Relaxed structures from a DFT study of the gas-phase reaction Ru(C2H5)Cp(CO)2 + C6H5OH → Ru(OC6H5)(C2H5)(CO)2 + CpH; second reactant: a molecular model of a phenolic hydroxyl, surface modeled: an oxidised carbon mask, or a resist

They can include metastable forms and fragments. Learned potentials proposed many of the starting structures.

A free molecule (10 C, 10 H, 3 O and 1 Ru atoms, singlet), relaxed in ωB97X-D3(BJ):
24
pbc="F F F"
Ru -0.454 0.462 -1.593
C -1.41 1.275 0.049
H -2.015 2.163 -0.19
H -2.104 0.465 0.331
C -0.431 1.584 1.17
H 0.268 0.753 1.35
H 0.165 2.485 0.954
H -0.971 1.765 2.117
C 0.592 1.999 -1.712
O 1.248 2.937 -1.786
C -1.772 1.236 -2.637
O -2.598 1.717 -3.266
O -1.194 -1.455 -1.422
C -0.241 -1.601 -0.526
C -0.493 -1.994 0.823
H -1.503 -2.319 1.084
C 0.522 -1.955 1.751
H 0.319 -2.264 2.781
C 1.824 -1.501 1.412
H 2.604 -1.467 2.176
C 2.099 -1.13 0.115
H 3.108 -0.823 -0.173
C 1.08 -1.182 -0.874
H 1.358 -1.148 -1.937

The reactants' complex (15 C, 16 H, 3 O and 1 Ru atoms, singlet), relaxed in ωB97X-D3(BJ):
35
pbc="F F F"
Ru 0.23 1.195 -1.591
C 0.342 2.836 -0.233
H 1.245 3.442 -0.404
H -0.511 3.494 -0.471
C 0.292 2.421 1.237
H -0.602 1.822 1.473
H 1.165 1.809 1.516
H 0.284 3.303 1.904
C -1.875 1.095 -2.385
H -2.336 1.883 -2.979
C -1.143 -0.037 -2.896
H -0.939 -0.246 -3.945
C -0.741 -0.829 -1.791
H -0.16 -1.749 -1.835
C -1.218 -0.2 -0.588
H -1.098 -0.581 0.424
C -1.934 0.969 -0.971
H -2.408 1.675 -0.29
C 1.013 2.32 -2.857
O 1.473 3.014 -3.645
C 1.884 0.664 -0.962
O 2.905 0.302 -0.566
O 2.013 -2.632 -0.108
H 2.692 -1.945 -0.077
C 1.092 -2.409 0.878
C 1.239 -1.396 1.831
H 2.124 -0.755 1.815
C 0.246 -1.204 2.794
H 0.364 -0.403 3.529
C -0.888 -2.017 2.818
H -1.664 -1.861 3.573
C -1.019 -3.036 1.87
H -1.901 -3.683 1.88
C -0.037 -3.236 0.901
H -0.13 -4.025 0.151
